Relaxed structures from a DFT study of a vacancy of Ga next to a vacancy of O in InGaZnO4 (P2/m)

They can include metastable forms and reference structures, such as a clean host or a free molecule. Learned potentials proposed many of the starting structures, and made any amorphous part.

A periodic cell (Ga23In24O95Zn24, net moment 1 μB), relaxed in HSE06:
166
Lattice="-6.6269 -7.6318 8.5523 -6.6422 7.5823 -8.6074 -3.3892 -9.5682 -8.6349" pbc="T T T"
Zn -10.011 -1.968 -17.092
O -9.953 -2.248 -15.088
Ga -8.375 -2.987 -14.701
O -13.309 -5.779 -12.851
O -6.703 -5.777 -12.792
O -8.337 -2.95 -12.771
O -8.327 2.768 -12.768
O -10.008 -5.769 -12.671
O -11.683 -2.939 -12.65
O -10.038 -0.055 -12.658
In -11.675 -4.832 -11.655
In -8.357 -4.828 -11.657
In -6.694 -1.975 -11.67
In -10.014 -1.939 -11.726
In -8.396 0.862 -11.699
O -11.723 -6.763 -10.67
O -6.695 -3.892 -10.652
O -8.32 -1.048 -10.663
O -8.356 -6.729 -10.551
O -10.008 -3.864 -10.554
Zn -4.992 -6.766 -8.691
Zn -11.676 -6.741 -8.697
Zn -6.698 -3.858 -8.674
Zn -8.342 -1.005 -8.695
Ga -8.355 -6.739 -8.613
Ga -10.013 -3.866 -8.623
Ga -5.041 -0.991 -8.615
Ga -6.69 1.854 -8.637
O -6.735 -7.71 -8.407
O -8.41 -4.854 -8.404
O -10.054 -1.994 -8.399
O -6.719 3.722 -8.441
O -9.963 -7.664 -8.323
O -11.612 -4.803 -8.303
O -5.001 -4.821 -8.257
O -6.627 -1.916 -8.298
O -8.282 0.935 -8.297
O -13.482 -7.69 -8.232
O -13.375 -9.729 -6.503
O -6.729 -9.627 -6.465
O -8.385 -6.751 -6.463
O -11.683 -1.029 -6.466
O -6.697 1.861 -6.453
O -8.342 4.684 -6.466
O -9.952 -9.562 -6.358
O -11.571 -6.704 -6.381
O -5.133 -6.534 -6.373
O -10.033 -3.878 -6.446
O -13.226 -3.814 -6.367
O -3.452 -3.782 -6.447
O -5.062 -0.978 -6.443
O -6.651 -3.759 -6.341
O -8.275 -0.943 -6.339
O -9.913 1.892 -6.32
O -4.898 4.709 -6.326
Ga -8.333 -10.53 -6.173
Ga -9.962 -7.685 -6.16
Ga -11.621 -4.812 -6.171
Ga -8.289 0.938 -6.16
Zn -11.641 -10.595 -6.087
Zn -13.15 -7.851 -6.122
Zn -6.702 -7.712 -6.05
Zn -8.333 -4.81 -6.073
Ga -5.047 -4.679 -6.088
Ga -6.666 -1.889 -6.133
Zn -5.005 -10.518 -6.029
Zn -9.982 -1.941 -6.047
Zn -3.362 -1.845 -6.016
Zn -5.005 0.957 -6.045
Zn -6.643 3.794 -6.034
O -8.353 -10.513 -4.215
O -13.329 -7.677 -4.212
O -10.004 -7.686 -4.224
O -11.653 -4.836 -4.244
O -5.017 -4.772 -4.188
O -13.299 -1.964 -4.206
O -6.658 -1.924 -4.193
O -8.274 0.924 -4.211
O -9.998 -13.397 -4.108
O -11.625 -10.543 -4.095
O -6.659 -7.651 -4.082
O -8.301 -4.789 -4.089
O -9.962 -1.91 -4.057
O -11.602 0.896 -4.075
O -4.972 0.954 -4.062
O -3.305 -1.905 -4.046
In -8.338 -12.419 -3.187
In -9.924 1.868 -3.174
In -11.663 -12.463 -3.102
In -9.998 -9.586 -3.078
In -6.682 -9.567 -3.05
In -11.667 -6.73 -3.136
In -8.329 -6.711 -3.095
In -13.306 -3.888 -3.135
In -9.979 -3.857 -3.102
In -6.666 -3.838 -3.063
In -3.347 -3.826 -3.064
In -8.304 -0.977 -3.069
In -4.993 -0.966 -3.068
In -3.322 1.887 -3.057
In -4.993 -6.716 -3.05
In -11.627 -0.997 -2.99
In -1.664 -0.966 -2.976
In -6.635 1.887 -3.046
O -11.699 -14.37 -2.122
O -8.277 -14.3 -2.08
O -8.367 -8.627 -2.087
O -10.015 -5.785 -2.122
O -11.657 -2.967 -2.118
O -5.026 -2.879 -2.073
O -6.662 -0.031 -2.067
O -6.75 -11.511 -2.049
O -11.667 -8.622 -2.016
O -13.332 -5.805 -2.042
O -6.658 -5.751 -1.967
O -3.364 -5.685 -2.044
O -8.312 -2.888 -1.964
O -1.678 -2.92 -1.962
O -9.965 -11.528 -1.935
O -5.059 -8.631 -1.915
O -9.908 0.044 -1.945
O -3.355 0.001 -1.941
Ga -8.378 -14.364 -0.241
Zn -6.683 -11.475 -0.08
Zn -8.335 -8.613 -0.099
Zn -9.973 -5.769 -0.135
Zn -3.35 -5.727 -0.079
Zn -11.617 -2.935 -0.115
Zn -4.993 -2.879 -0.094
Zn -6.63 -0.031 -0.087
Ga -10.03 -11.507 -0.009
Ga -5.035 -8.616 0.001
Ga -6.67 -5.76 -0.023
Ga -8.315 -2.908 -0.022
Ga -1.684 -2.876 0.012
Ga -9.96 -0.067 -0.01
Ga -3.329 -0.032 0.007
O -9.906 -15.219 0.106
O -10.063 -9.611 0.128
O -11.703 -6.745 0.121
O -11.505 -1.015 0.119
O -1.756 -1.014 0.101
O -5.061 -6.727 0.19
O -6.701 -3.878 0.178
O -8.333 -1.022 0.185
O -6.642 -9.542 0.307
O -8.27 -6.677 0.273
O -9.898 -3.848 0.266
O -3.298 -3.793 0.319
O -4.935 -0.947 0.321
O -8.408 -12.574 0.39
O -6.691 -5.775 2.146
O -8.328 -2.94 2.141
O -8.256 -8.562 2.235
O -9.896 -5.733 2.247
O -4.92 -2.841 2.297
Ga -9.925 -3.86 2.447
Ga -3.293 -3.801 2.442
Zn -8.35 -12.2 2.489
Ga -6.634 -9.51 2.474
Ga -8.286 -6.687 2.461
Zn -4.985 -6.682 2.547
Zn -6.625 -3.847 2.536
O -8.295 -6.705 4.398
In -6.635 -5.758 5.54
O -6.656 -7.646 6.559
